Relaxed surfaces of LuPtAs (P-6m2)

Miller indices refer to the conventional cell with roughly a = 4.2 Å, c = 3.8 Å. A slab's termination, or an adsorbate's site, needn't be the most stable one. Unless it was free, the lattice is the bulk crystal's, which may come from another functional.

A (11-22) slab with H added as an adsorbate (6 As, 1 H, 6 Lu and 6 Pt atoms), relaxed in RPBE with the first 9 atoms held:
19
Lattice="5.7473 0 0 0 7.4278 0 0 0 22.3777" pbc="T T F"
As 4.67 2.323 6.128
Pt 4.383 4.727 6.681
Lu 1.502 3.588 6.766
As 2.63 6.37 7.343
Pt 3.01 1.386 7.848
Lu 5.625 7.392 7.79
Pt 1.484 5.052 9.24
Lu 4.183 3.781 9.26
As 1.342 2.502 9.409
Pt 5.195 1.276 10.535
As 5.397 6.2 10.507
Lu 2.475 0.08 10.699
Pt 3.843 4.975 12.023
Lu 1.098 3.751 12.112
As 4.023 2.552 12.393
Lu 5.142 0.002 13.148
Pt 1.992 1.236 13.407
As 2.296 6.226 13.588
H 1.323 2.64 14.028

A (11-22) slab with H added as an adsorbate (6 As, 1 H, 6 Lu and 6 Pt atoms), relaxed in RPBE with the first 9 atoms held:
19
Lattice="5.7473 0 0 0 7.4278 0 0 0 22.3777" pbc="T T F"
As 4.67 2.323 6.128
Pt 4.383 4.727 6.681
Lu 1.502 3.588 6.766
As 2.63 6.37 7.343
Pt 3.01 1.386 7.848
Lu 5.625 7.392 7.79
Pt 1.484 5.052 9.24
Lu 4.183 3.781 9.26
As 1.342 2.502 9.409
Lu 2.541 0.079 10.549
Pt 5.221 1.31 10.614
As 5.401 6.164 10.579
Pt 3.648 5.094 12.039
Lu 1.021 3.584 12.05
As 3.965 2.619 12.534
Lu 5.097 7.375 13.111
Pt 2.253 0.94 13.203
As 1.85 5.947 13.705
H 2.396 5.714 15.128

A (11-22) slab (6 As, 6 Lu and 6 Pt atoms), relaxed in RPBE with the first 9 atoms held:
18
Lattice="5.7473 0 0 0 7.4278 0 0 0 22.3777" pbc="T T F"
As 4.67 2.323 6.128
Pt 4.383 4.727 6.681
Lu 1.502 3.588 6.766
As 2.63 6.37 7.343
Pt 3.01 1.386 7.848
Lu 5.625 7.392 7.79
Pt 1.484 5.052 9.24
Lu 4.183 3.781 9.26
As 1.342 2.502 9.409
As 5.356 6.214 10.47
Lu 2.511 0.069 10.625
Pt 5.214 1.329 10.635
Pt 3.693 5.09 12.029
Lu 1.077 3.679 12.086
As 4.067 2.647 12.527
Lu 5.193 7.297 13.112
Pt 2.313 1.008 13.203
As 2.035 6.029 13.751
